Relaxed structures: Cd2GeSe4

One point defect at a time was put into Cd2GeSe4: Se vacancy; Ge-on-Cd antisite. The perfect cell has 35 atoms. Its lattice was held, and the atoms relaxed.

Cd2GeSe4 (I-42m), relaxed in HSE06 (our DFT code):
{"group": "I-42m", "cell": {"a": 6.185, "c": 10.633}, "sites": [["Cd", "4d", 0, 0.5, 0.25], ["Ge", "2a", 0, 0, 0], ["Se", "8i", 0.2367, 0.2367, 0.1073]]}

Cd2GeSe4 (I-42m), relaxed in LDA (CP2K):
{"group": "I-42m", "cell": {"a": 5.952, "c": 10.509}, "sites": [["Cd", "4d", 0, 0.5, 0.25], ["Ge", "2a", 0, 0, 0], ["Se", "8i", 0.2493, 0.2493, 0.102]]}

A neutral Se vacancy in Cd2GeSe4 (I-42m), 35-atom cell, relaxed in HSE06 (our DFT code):
34
Lattice="0 0 -10.6331 3.0924 9.2771 5.3166 9.2771 -3.0924 5.3166" pbc="T T T"
Cd 2.983 0.065 -7.961
Se 1.601 1.644 -6.337
Ge 3.143 3.12 -5.305
Se 7.776 -1.601 -4.178
Se 1.671 4.66 -4.221
Se 4.468 7.868 -4.235
Se 4.605 1.678 -4.133
Cd 3.163 -0.053 -2.722
Cd 9.229 -0.02 -2.57
Cd 3.114 6.271 -2.631
Cd 6.275 2.894 -2.376
Se 4.727 4.722 -1.174
Se 7.63 7.683 -1.245
Se 1.585 1.437 -1.111
Se 7.563 1.104 -0.861
Ge 6.23 6.17 -0.076
Ge 6.107 -0.482 0.348
Se 7.669 4.659 1.038
Se 4.668 1.329 1.095
Se 4.762 7.628 1.07
Cd 6.114 3.035 2.503
Cd 3.082 6.216 2.6
Cd 9.21 6.158 2.619
Cd 9.757 0.345 3.044
Se 7.803 1.666 4.145
Se 4.557 4.554 4.093
Se 10.693 4.588 4.222
Se 7.686 7.66 4.15
Ge 9.213 -3.018 5.239
Ge 9.222 3.129 5.379
Se 10.672 1.614 6.482
Se 7.792 4.493 6.631
Cd 9.278 6.599 7.526
Se 10.892 5.036 9.11

A neutral Se vacancy in Cd2GeSe4 (I-42m), 35-atom cell, relaxed in PBEsol (our DFT code):
34
Lattice="0 0 -10.5625 3.0241 9.0723 5.2812 9.0723 -3.0241 5.2812" pbc="T T T"
Cd 2.91 0.057 -7.913
Se 1.518 1.554 -6.267
Ge 3.077 3.055 -5.274
Se 7.547 -1.513 -4.179
Se 1.571 4.607 -4.231
Se 4.416 7.632 -4.229
Se 4.57 1.59 -4.143
Cd 3.102 -0.053 -2.701
Cd 9.029 -0.025 -2.56
Cd 3.034 6.12 -2.601
Cd 6.137 2.828 -2.36
Se 7.524 7.566 -1.216
Se 1.612 1.446 -1.07
Se 4.564 4.559 -1.116
Se 7.444 1.122 -0.821
Ge 6.108 6.03 -0.079
Ge 5.971 -0.476 0.354
Se 4.516 1.35 1.045
Se 7.565 4.495 0.998
Se 4.619 7.512 1.028
Cd 5.979 2.978 2.489
Cd 9.015 6.013 2.604
Cd 3.023 6.077 2.572
Cd 9.522 0.34 2.999
Se 7.561 1.577 4.147
Se 4.518 4.519 4.098
Se 10.51 4.54 4.235
Se 7.459 7.427 4.157
Ge 9.008 -2.957 5.205
Ge 9.01 3.06 5.347
Se 10.485 1.523 6.406
Se 7.567 4.443 6.579
Cd 9.11 6.482 7.462
Se 10.592 4.884 9.058

A neutral Se vacancy in Cd2GeSe4 (I-42m), 35-atom cell, relaxed in r2SCAN (our DFT code):
34
Lattice="0 0 -10.5737 3.0829 9.2485 5.2869 9.2485 -3.0829 5.2869" pbc="T T T"
Cd 2.965 0.059 -7.908
Se 1.581 1.628 -6.282
Ge 3.135 3.116 -5.273
Se 7.739 -1.582 -4.166
Se 1.655 4.673 -4.215
Se 4.462 7.83 -4.219
Se 4.609 1.665 -4.117
Cd 3.163 -0.055 -2.705
Cd 9.208 -0.023 -2.563
Cd 3.101 6.255 -2.599
Cd 6.262 2.879 -2.35
Se 4.694 4.687 -1.151
Se 7.62 7.663 -1.235
Se 1.579 1.445 -1.118
Se 7.563 1.108 -0.84
Ge 6.216 6.142 -0.077
Ge 6.092 -0.477 0.355
Se 7.667 4.622 1.016
Se 4.635 1.333 1.078
Se 4.745 7.609 1.061
Cd 6.091 3.03 2.481
Cd 9.186 6.136 2.598
Cd 3.07 6.196 2.586
Cd 9.701 0.348 3
Se 7.753 1.653 4.127
Se 4.559 4.556 4.077
Se 7.655 7.618 4.142
Se 10.67 4.595 4.222
Ge 9.182 -3.01 5.204
Ge 9.187 3.12 5.353
Se 10.653 1.593 6.43
Se 7.761 4.487 6.609
Cd 9.276 6.597 7.466
Se 10.838 5.01 9.06

A neutral Se vacancy in Cd2GeSe4 (I-42m), 35-atom cell, relaxed in LDA (CP2K):
34
Lattice="0 0 -10.5094 2.9761 8.9284 5.2547 8.9284 -2.9761 5.2547" pbc="T T T"
Cd 2.862 0.045 -7.862
Se 4.458 -1.475 -6.445
Se 1.477 1.507 -6.208
Ge 3.028 3.009 -5.248
Se 7.411 -1.467 -4.176
Se 4.363 7.489 -4.225
Se 4.52 1.547 -4.147
Cd 3.053 -0.051 -2.682
Cd 2.982 6.009 -2.587
Cd 8.889 -0.027 -2.544
Cd 6.045 2.797 -2.366
Se 10.4 4.789 -1.463
Se 1.589 1.447 -1.063
Se 4.471 4.462 -1.08
Se 7.342 1.128 -0.796
Ge 6.018 5.927 -0.079
Ge 5.865 -0.453 0.344
Se 4.415 1.354 1.026
Se 10.445 1.578 1.012
Se 7.472 4.399 0.976
Se 4.537 7.405 1.004
Cd 5.886 2.938 2.489
Cd 8.882 5.911 2.593
Cd 2.979 5.982 2.568
Cd 9.3 0.298 2.906
Se 4.473 4.473 4.114
Se 7.413 1.531 4.152
Se 10.37 4.485 4.239
Se 7.319 7.283 4.158
Ge 8.868 -2.91 5.183
Ge 8.875 3.006 5.321
Se 10.344 1.479 6.361
Se 7.446 4.399 6.523
Cd 9.017 6.408 7.416

A neutral Ge-on-Cd antisite in Cd2GeSe4 (I-42m), 35-atom cell, relaxed in HSE06 (our DFT code):
{"group": "I-4", "cell": {"a": 13.829, "c": 10.633}, "sites": [["Cd", "2d", 0, 0.5, 0.75], ["Cd", "8g", 0.1, 0.8003, 0.2463], ["Cd", "8g", 0.1002, 0.7998, 0.7511], ["Ge", "2a", 0, 0, 0], ["Ge", "2c", 0, 0.5, 0.25], ["Ge", "8g", 0.0991, 0.297, 0.5022], ["Se", "8g", 0.043, 0.6566, 0.3953], ["Se", "8g", 0.0481, 0.1426, 0.1052], ["Se", "8g", 0.0525, 0.1555, 0.6108], ["Se", "8g", 0.0598, 0.6463, 0.893], ["Se", "8g", 0.2413, 0.2516, 0.3939]]}

A neutral Ge-on-Cd antisite in Cd2GeSe4 (I-42m), 35-atom cell, relaxed in PBEsol (our DFT code):
{"group": "I-4", "cell": {"a": 13.524, "c": 10.562}, "sites": [["Cd", "2d", 0, 0.5, 0.75], ["Cd", "8g", 0.1002, 0.8001, 0.7513], ["Cd", "8g", 0.1002, 0.7998, 0.246], ["Ge", "2a", 0, 0, 0], ["Ge", "2c", 0, 0.5, 0.25], ["Ge", "8g", 0.099, 0.2968, 0.5026], ["Se", "8g", 0.0486, 0.6545, 0.3989], ["Se", "8g", 0.0499, 0.1483, 0.1018], ["Se", "8g", 0.0507, 0.1495, 0.6079], ["Se", "8g", 0.0544, 0.6481, 0.8961], ["Se", "8g", 0.2467, 0.2495, 0.3973]]}

A neutral Ge-on-Cd antisite in Cd2GeSe4 (I-42m), 35-atom cell, relaxed in r2SCAN (our DFT code):
{"group": "I-4", "cell": {"a": 13.787, "c": 10.574}, "sites": [["Cd", "2d", 0, 0.5, 0.75], ["Cd", "8g", 0.1, 0.8001, 0.2461], ["Cd", "8g", 0.1002, 0.7999, 0.7513], ["Ge", "2a", 0, 0, 0], ["Ge", "2c", 0, 0.5, 0.25], ["Ge", "8g", 0.099, 0.297, 0.5022], ["Se", "8g", 0.0445, 0.656, 0.3965], ["Se", "8g", 0.0485, 0.144, 0.1041], ["Se", "8g", 0.0521, 0.1541, 0.6099], ["Se", "8g", 0.0584, 0.6467, 0.8941], ["Se", "8g", 0.2424, 0.2511, 0.3948]]}

A neutral Ge-on-Cd antisite in Cd2GeSe4 (I-42m), 35-atom cell, relaxed in LDA (CP2K):
{"group": "I-4", "cell": {"a": 13.31, "c": 10.509}, "sites": [["Cd", "2d", 0, 0.5, 0.75], ["Cd", "8g", 0.1, 0.8005, 0.7511], ["Cd", "8g", 0.1001, 0.799, 0.2464], ["Ge", "2a", 0, 0, 0], ["Ge", "2c", 0, 0.5, 0.25], ["Ge", "8g", 0.099, 0.2968, 0.5029], ["Se", "8g", 0.0503, 0.1504, 0.0997], ["Se", "8g", 0.0504, 0.1473, 0.6057], ["Se", "8g", 0.0505, 0.6531, 0.4015], ["Se", "8g", 0.0524, 0.649, 0.898], ["Se", "8g", 0.2484, 0.2488, 0.3993]]}
